Relaxed structures from a DFT study of CoCp(CO)2 adsorbed on fluorinated α-Al2O3(0001), with 15.3 bridging F per nm²

They can include metastable forms and reference structures, such as a clean host or a free molecule. Learned potentials proposed many of the starting structures, and made any amorphous part.

The free adsorbate (C7CoH5O2), relaxed in r2SCAN+rVV10:
15
C7CoH5O2
Co -0.179 0.472 -0.48
C -0.684 -1.389 0.328
C 0.631 -1.404 -0.195
C 1.422 -0.428 0.512
C 0.588 0.207 1.448
C -0.724 -0.363 1.313
H -1.508 -2.007 0.012
H 0.99 -2.037 -0.991
H 2.462 -0.21 0.328
H 0.865 1.003 2.12
H -1.595 -0.064 1.876
C 0.362 0.799 -2.075
O 0.723 1.018 -3.145
C -1.3 1.768 -0.515
O -2.054 2.636 -0.535

A slab (Al42C7CoF42H5O44), relaxed in r2SCAN+rVV10 with the first 28 atoms held:
141
Lattice="12.5758 0 0 -6.2879 10.891 0 0 0 27" pbc="T T F"
F 10.91 0.639 5
F 1.387 1.123 5.001
F 3.873 1.349 5.001
F 6.419 2.195 5.001
F 9.472 2.679 5
F -0.618 2.905 5
F 1.928 3.751 5
F 4.981 4.235 5
F 7.466 4.461 5
F -2.563 5.307 5
F 0.489 5.791 5
F 2.975 6.017 5
F 5.521 6.863 5
F -4.002 7.347 5
F -1.516 7.573 5
F 1.03 8.419 5.001
F 4.082 8.903 5
F 6.568 9.129 5
F -3.462 9.975 5
F -0.409 10.459 5
F 2.077 10.684 5
Al 5.391 1.038 5.824
Al 0.899 2.593 5.824
Al 8.984 4.149 5.824
Al 4.492 5.705 5.824
Al 0.001 7.261 5.824
Al -4.49 8.817 5.824
Al 3.594 10.373 5.824
Al 2.696 0.519 6.153
Al 10.78 2.075 6.152
Al 6.288 3.631 6.152
Al 1.797 5.186 6.152
Al -2.693 6.742 6.152
Al 5.39 8.298 6.152
Al 0.899 9.854 6.153
O 4.28 0.076 7.066
O 6.779 0.556 7.066
O 9.605 0.924 7.066
O -0.212 1.632 7.065
O 2.287 2.111 7.066
O 5.114 2.48 7.066
O 7.873 3.188 7.066
O 10.371 3.668 7.066
O 0.622 4.035 7.065
O 3.382 4.744 7.066
O 5.88 5.224 7.066
O 8.706 5.592 7.065
O -1.11 6.3 7.065
O 1.389 6.78 7.065
O 4.216 7.148 7.065
O 6.975 7.856 7.066
O -3.103 8.336 7.066
O -0.276 8.704 7.066
O 2.484 9.411 7.066
O 4.982 9.891 7.066
O -4.768 10.259 7.066
Al 0.001 0 7.88
Al 8.085 1.556 7.88
Al 3.594 3.112 7.884
Al -0.897 4.668 7.882
Al 7.187 6.224 7.878
Al 2.696 7.779 7.882
Al -1.795 9.336 7.882
Al 5.39 1.038 8.426
Al 0.901 2.594 8.425
Al 8.984 4.149 8.424
Al 4.492 5.704 8.425
Al 0.001 7.261 8.425
Al -4.49 8.818 8.426
Al 3.592 10.371 8.425
O 8.362 0.113 9.243
O 11.188 0.481 9.241
O 1.111 0.961 9.242
O 3.871 1.669 9.242
O 6.698 2.039 9.243
O 9.196 2.515 9.239
O -0.621 3.224 9.239
O 2.208 3.594 9.239
O 4.707 4.073 9.242
O 7.464 4.78 9.242
O -2.287 5.15 9.241
O 0.213 5.629 9.239
O 2.973 6.338 9.239
O 5.799 6.706 9.242
O 8.299 7.184 9.242
O -1.52 7.893 9.24
O 1.308 8.262 9.242
O 3.807 8.741 9.242
O 6.564 9.447 9.242
O -3.184 9.818 9.243
O -0.684 10.297 9.242
Al 2.696 0.519 10.164
Al 10.78 2.074 10.151
Al 6.288 3.631 10.162
Al 1.8 5.186 10.158
Al -2.693 6.743 10.158
Al 5.388 8.299 10.162
Al 0.898 9.853 10.166
Al 0.002 0.001 10.475
Al 8.084 1.555 10.474
Al 3.593 3.112 10.483
Al -0.895 4.668 10.48
Al 7.185 6.225 10.472
Al 2.693 7.778 10.479
Al -1.795 9.335 10.479
F 7.057 0.403 11.312
F 9.6 1.245 11.312
F -0.49 1.468 11.313
F 2.562 1.954 11.306
F 5.112 2.799 11.311
F 7.605 3.026 11.312
F -1.938 3.51 11.296
F 0.624 4.345 11.295
F 3.113 4.586 11.305
F 6.163 5.069 11.313
F 8.699 5.91 11.313
F -1.387 6.138 11.305
F 1.665 6.62 11.306
F 4.21 7.466 11.311
F 6.701 7.692 11.311
F -2.826 8.178 11.31
F -0.281 9.022 11.309
F 2.211 9.249 11.311
F 5.26 9.738 11.312
F -4.774 10.577 11.312
F -2.283 10.803 11.312
H 9.304 4.512 13.321
H 10.546 2.159 13.705
O 0.094 7.161 13.904
O 1.82 3.388 13.962
C 0.794 3.838 14.229
C 9.816 4.195 14.215
C -0.235 6.096 14.192
C 10.463 2.963 14.418
Co -0.731 4.514 14.629
C -2.573 4.979 15.404
H -2.929 5.987 15.547
C -1.541 2.974 15.741
H -0.964 2.173 16.177
C -1.858 4.205 16.363
H -1.575 4.517 17.354

A slab (Al42C7CoF42H5O44), relaxed in r2SCAN+rVV10 with the first 28 atoms held:
141
Lattice="12.5758 0 0 -6.2879 10.891 0 0 0 27" pbc="T T F"
F 10.91 0.639 5
F 1.387 1.123 5.001
F 3.873 1.349 5.001
F 6.419 2.195 5.001
F 9.472 2.679 5
F -0.618 2.905 5
F 1.928 3.751 5
F 4.981 4.235 5
F 7.466 4.461 5
F -2.563 5.307 5
F 0.489 5.791 5
F 2.975 6.017 5
F 5.521 6.863 5
F -4.002 7.347 5
F -1.516 7.573 5
F 1.03 8.419 5.001
F 4.082 8.903 5
F 6.568 9.129 5
F -3.462 9.975 5
F -0.409 10.459 5
F 2.077 10.684 5
Al 5.391 1.038 5.824
Al 0.899 2.593 5.824
Al 8.984 4.149 5.824
Al 4.492 5.705 5.824
Al 0.001 7.261 5.824
Al -4.49 8.817 5.824
Al 3.594 10.373 5.824
Al 2.695 0.519 6.153
Al 10.78 2.075 6.153
Al 6.289 3.631 6.152
Al 1.797 5.186 6.152
Al -2.694 6.742 6.152
Al 5.39 8.298 6.152
Al 0.9 9.854 6.152
O 4.28 0.076 7.066
O 6.778 0.556 7.066
O 9.605 0.924 7.066
O -0.212 1.632 7.066
O 2.287 2.112 7.066
O 5.113 2.48 7.066
O 7.873 3.188 7.066
O 10.371 3.668 7.066
O 0.622 4.036 7.065
O 3.382 4.744 7.065
O 5.88 5.224 7.065
O 8.707 5.592 7.065
O -1.11 6.3 7.065
O 1.388 6.78 7.066
O 4.215 7.148 7.066
O 6.975 7.856 7.066
O -3.103 8.335 7.066
O -0.277 8.704 7.066
O 2.483 9.412 7.066
O 4.982 9.891 7.066
O -4.768 10.259 7.066
Al 0 0 7.882
Al 8.086 1.556 7.88
Al 3.593 3.112 7.882
Al -0.897 4.668 7.882
Al 7.187 6.224 7.88
Al 2.696 7.78 7.884
Al -1.796 9.335 7.879
Al 5.39 1.037 8.424
Al 0.898 2.593 8.426
Al 8.986 4.149 8.425
Al 4.491 5.706 8.425
Al 0.002 7.261 8.425
Al -4.491 8.816 8.426
Al 3.594 10.372 8.427
O 8.361 0.113 9.243
O 11.188 0.482 9.242
O 1.112 0.96 9.24
O 3.871 1.668 9.241
O 6.699 2.038 9.239
O 9.197 2.517 9.243
O -0.621 3.224 9.242
O 2.206 3.593 9.24
O 4.706 4.073 9.239
O 7.465 4.78 9.241
O -2.286 5.15 9.242
O 0.212 5.628 9.239
O 2.971 6.339 9.239
O 5.8 6.705 9.242
O 8.3 7.184 9.242
O -1.519 7.892 9.242
O 1.306 8.263 9.242
O 3.807 8.741 9.243
O 6.565 9.447 9.243
O -3.184 9.818 9.243
O -0.684 10.297 9.243
Al 2.694 0.519 10.158
Al 10.781 2.074 10.166
Al 6.289 3.631 10.151
Al 1.796 5.189 10.158
Al -2.693 6.74 10.163
Al 5.389 8.298 10.164
Al 0.899 9.853 10.163
Al 0 0.001 10.479
Al 8.087 1.555 10.474
Al 3.592 3.114 10.481
Al -0.895 4.666 10.479
Al 7.186 6.224 10.475
Al 2.696 7.778 10.483
Al -1.796 9.333 10.473
F 7.052 0.405 11.312
F 9.598 1.242 11.312
F -0.486 1.469 11.308
F 2.564 1.953 11.306
F 5.116 2.791 11.297
F 7.597 3.023 11.313
F -1.928 3.513 11.311
F 0.622 4.355 11.307
F 3.113 4.592 11.294
F 6.161 5.064 11.313
F 8.7 5.91 11.312
F -1.384 6.136 11.311
F 1.657 6.626 11.303
F 4.213 7.464 11.307
F 6.702 7.69 11.312
F -2.824 8.18 11.311
F -0.283 9.025 11.313
F 2.208 9.25 11.311
F 5.261 9.735 11.312
F -4.77 10.577 11.31
F -2.28 10.802 11.314
H 4.867 1.159 13.349
H 6.245 3.443 13.69
O 0.878 2.676 13.892
O 3.198 6.119 13.972
C 4.88 1.775 14.234
C 1.957 2.95 14.186
C 3.345 5.008 14.237
C 5.603 2.967 14.414
Co 3.562 3.354 14.634
C 4.121 1.547 15.432
H 3.443 0.723 15.592
C 5.305 3.471 15.732
H 5.695 4.385 16.151
C 4.42 2.573 16.373
H 4.014 2.668 17.367

A slab (Al42C7CoF42H5O44), relaxed in r2SCAN+rVV10 with the first 28 atoms held:
141
Lattice="12.5758 0 0 -6.2879 10.891 0 0 0 27" pbc="T T F"
F 10.91 0.639 5
F 1.387 1.123 5.001
F 3.873 1.349 5.001
F 6.419 2.195 5.001
F 9.472 2.679 5
F -0.618 2.905 5
F 1.928 3.751 5
F 4.981 4.235 5
F 7.466 4.461 5
F -2.563 5.307 5
F 0.489 5.791 5
F 2.975 6.017 5
F 5.521 6.863 5
F -4.002 7.347 5
F -1.516 7.573 5
F 1.03 8.419 5.001
F 4.082 8.903 5
F 6.568 9.129 5
F -3.462 9.975 5
F -0.409 10.459 5
F 2.077 10.684 5
Al 5.391 1.038 5.824
Al 0.899 2.593 5.824
Al 8.984 4.149 5.824
Al 4.492 5.705 5.824
Al 0.001 7.261 5.824
Al -4.49 8.817 5.824
Al 3.594 10.373 5.824
Al 2.696 0.519 6.153
Al 10.78 2.074 6.152
Al 6.289 3.631 6.153
Al 1.798 5.186 6.152
Al -2.694 6.742 6.152
Al 5.39 8.298 6.152
Al 0.899 9.854 6.153
O 4.28 0.076 7.066
O 6.778 0.556 7.066
O 9.605 0.924 7.066
O -0.212 1.632 7.066
O 2.286 2.112 7.067
O 5.113 2.48 7.066
O 7.873 3.188 7.066
O 10.371 3.668 7.066
O 0.622 4.036 7.066
O 3.381 4.744 7.066
O 5.88 5.224 7.066
O 8.706 5.591 7.065
O -1.11 6.299 7.065
O 1.389 6.779 7.066
O 4.215 7.147 7.066
O 6.974 7.856 7.065
O -3.103 8.336 7.065
O -0.276 8.703 7.065
O 2.484 9.411 7.066
O 4.982 9.891 7.065
O -4.768 10.259 7.066
Al 0 0 7.879
Al 8.085 1.555 7.882
Al 3.594 3.112 7.882
Al -0.898 4.668 7.879
Al 7.187 6.223 7.879
Al 2.696 7.779 7.884
Al -1.795 9.336 7.882
Al 5.391 1.038 8.426
Al 0.899 2.594 8.426
Al 8.982 4.147 8.425
Al 4.492 5.705 8.426
Al 0.003 7.261 8.425
Al -4.491 8.817 8.424
Al 3.593 10.372 8.425
O 8.362 0.115 9.239
O 11.188 0.483 9.242
O 1.112 0.961 9.242
O 3.87 1.67 9.24
O 6.697 2.038 9.242
O 9.197 2.517 9.242
O -0.622 3.224 9.242
O 2.205 3.594 9.243
O 4.705 4.074 9.242
O 7.463 4.78 9.242
O -2.286 5.149 9.241
O 0.213 5.628 9.242
O 2.973 6.336 9.243
O 5.799 6.707 9.242
O 8.297 7.183 9.238
O -1.519 7.891 9.239
O 1.31 8.261 9.239
O 3.809 8.741 9.242
O 6.565 9.448 9.242
O -3.185 9.817 9.24
O -0.685 10.296 9.24
Al -2.695 6.742 10.149
Al 2.697 0.52 10.158
Al 10.778 2.075 10.162
Al 6.287 3.629 10.165
Al 1.798 5.187 10.164
Al 5.389 8.298 10.162
Al 0.902 9.854 10.159
Al -0.001 0.001 10.472
Al 8.082 1.555 10.479
Al 3.594 3.111 10.479
Al -0.897 4.668 10.474
Al 7.185 6.222 10.473
Al 2.695 7.78 10.483
Al -1.794 9.335 10.48
F 7.054 0.397 11.308
F 9.6 1.243 11.311
F -0.486 1.468 11.311
F 2.563 1.955 11.31
F 5.109 2.799 11.308
F 7.601 3.026 11.311
F -1.926 3.515 11.312
F 0.615 4.354 11.312
F 3.107 4.579 11.312
F 6.159 5.07 11.312
F 8.701 5.912 11.311
F -1.389 6.136 11.313
F 1.663 6.623 11.307
F 4.213 7.466 11.311
F 6.707 7.693 11.312
F -2.838 8.178 11.294
F -0.275 9.012 11.295
F 2.215 9.255 11.303
F 5.264 9.736 11.313
F -4.775 10.577 11.314
F -2.285 10.805 11.305
H -4.176 9.159 13.379
H -2.866 6.822 13.615
O 5.38 0.956 13.901
O 0.991 8.161 13.976
C -0.054 8.565 14.239
C -3.638 8.809 14.246
C -1.191 10.77 14.193
C -2.955 7.587 14.37
Co -1.611 9.167 14.635
C -3.45 9.536 15.473
C -2.351 7.55 15.677
H -3.832 10.524 15.676
H -1.74 6.746 16.058
C -2.691 8.737 16.372
H -2.395 9.003 17.373

A slab (Al42C7CoF42H5O44), relaxed in r2SCAN+rVV10 with the first 28 atoms held:
141
Lattice="12.5758 0 0 -6.2879 10.891 0 0 0 27" pbc="T T F"
F 10.91 0.639 5
F 1.387 1.123 5.001
F 3.873 1.349 5.001
F 6.419 2.195 5.001
F 9.472 2.679 5
F -0.618 2.905 5
F 1.928 3.751 5
F 4.981 4.235 5
F 7.466 4.461 5
F -2.563 5.307 5
F 0.489 5.791 5
F 2.975 6.017 5
F 5.521 6.863 5
F -4.002 7.347 5
F -1.516 7.573 5
F 1.03 8.419 5.001
F 4.082 8.903 5
F 6.568 9.129 5
F -3.462 9.975 5
F -0.409 10.459 5
F 2.077 10.684 5
Al 5.391 1.038 5.824
Al 0.899 2.593 5.824
Al 8.984 4.149 5.824
Al 4.492 5.705 5.824
Al 0.001 7.261 5.824
Al -4.49 8.817 5.824
Al 3.594 10.373 5.824
Al 2.696 0.519 6.152
Al 10.78 2.074 6.152
Al 6.289 3.631 6.153
Al 1.798 5.186 6.152
Al -2.694 6.742 6.152
Al 5.39 8.298 6.152
Al 0.899 9.854 6.153
O 4.28 0.076 7.065
O 6.779 0.556 7.066
O 9.605 0.924 7.066
O -0.212 1.632 7.065
O 2.287 2.112 7.066
O 5.114 2.48 7.065
O 7.874 3.188 7.066
O 10.372 3.668 7.065
O 0.622 4.036 7.065
O 3.381 4.744 7.065
O 5.88 5.224 7.065
O 8.707 5.592 7.065
O -1.11 6.3 7.066
O 1.388 6.779 7.066
O 4.215 7.147 7.066
O 6.975 7.855 7.066
O -3.103 8.335 7.065
O -0.276 8.703 7.066
O 2.483 9.411 7.066
O 4.982 9.891 7.066
O -4.767 10.259 7.066
Al 0 0 7.879
Al 8.086 1.556 7.884
Al 3.595 3.112 7.882
Al -0.898 4.668 7.879
Al 7.187 6.223 7.882
Al 2.696 7.78 7.882
Al -1.795 9.335 7.879
Al 5.393 1.037 8.425
Al 0.899 2.593 8.424
Al 8.983 4.148 8.425
Al 4.492 5.705 8.426
Al 0.001 7.261 8.426
Al -4.492 8.815 8.425
Al 3.593 10.372 8.426
O 8.363 0.113 9.243
O 11.189 0.483 9.243
O 1.111 0.959 9.238
O 3.871 1.667 9.239
O 6.7 2.038 9.239
O 9.199 2.517 9.242
O -0.621 3.224 9.242
O 2.205 3.594 9.24
O 4.705 4.073 9.24
O 7.464 4.782 9.239
O -2.286 5.15 9.242
O 0.214 5.628 9.243
O 2.972 6.336 9.241
O 5.799 6.706 9.242
O 8.299 7.185 9.242
O -1.52 7.891 9.242
O 1.307 8.261 9.243
O 3.807 8.741 9.242
O 6.565 9.447 9.242
O -3.184 9.816 9.241
O -0.685 10.296 9.242
Al 2.696 0.517 10.149
Al 10.779 2.074 10.162
Al 6.291 3.63 10.158
Al 1.799 5.186 10.159
Al -2.696 6.742 10.162
Al 5.389 8.296 10.166
Al 0.9 9.854 10.164
Al 8.084 1.556 10.483
Al 3.596 3.111 10.48
Al -0.899 4.668 10.473
Al 7.184 6.222 10.479
Al 2.696 7.778 10.479
Al -1.795 9.335 10.474
Al 6.287 10.889 10.473
F 7.053 0.398 11.307
F 9.603 1.242 11.311
F -0.479 1.469 11.312
F 2.553 1.953 11.294
F 5.116 2.788 11.295
F 7.605 3.031 11.303
F -1.922 3.512 11.313
F 0.615 4.352 11.314
F 3.104 4.58 11.306
F 6.157 5.064 11.307
F 8.701 5.91 11.311
F -1.384 6.135 11.312
F 1.665 6.622 11.31
F 4.211 7.466 11.309
F 6.703 7.693 11.311
F -2.824 8.182 11.312
F -0.283 9.021 11.312
F 2.209 9.246 11.312
F 5.261 9.737 11.312
F -4.772 10.578 11.311
F -2.287 10.803 11.312
H 1.228 2.8 13.4
H 2.578 0.484 13.612
O 4.459 5.54 13.923
O 6.418 1.885 13.957
C 5.367 2.269 14.227
C 4.195 4.456 14.205
C 1.779 2.454 14.26
C 2.483 1.244 14.372
Co 3.803 2.842 14.636
C 1.964 3.177 15.489
C 3.097 1.208 15.674
H 1.567 4.158 15.7
H 3.724 0.413 16.046
C 2.743 2.386 16.378
H 3.042 2.651 17.379

The free adsorbate (C7CoH5O2), relaxed in r2SCAN+rVV10:
15
C7CoH5O2
Co 0.593 0.271 -0.243
C -1.432 -0.049 -0.662
C -0.785 -1.279 -0.459
C -0.217 -1.27 0.866
C -0.536 -0.041 1.488
C -1.249 0.734 0.528
H -1.939 0.271 -1.558
H -0.7 -2.083 -1.172
H 0.358 -2.072 1.303
H -0.258 0.269 2.481
H -1.605 1.742 0.673
C 2.118 -0.402 -0.652
O 3.14 -0.852 -0.924
C 1.09 1.85 -0.687
O 1.422 2.911 -0.981
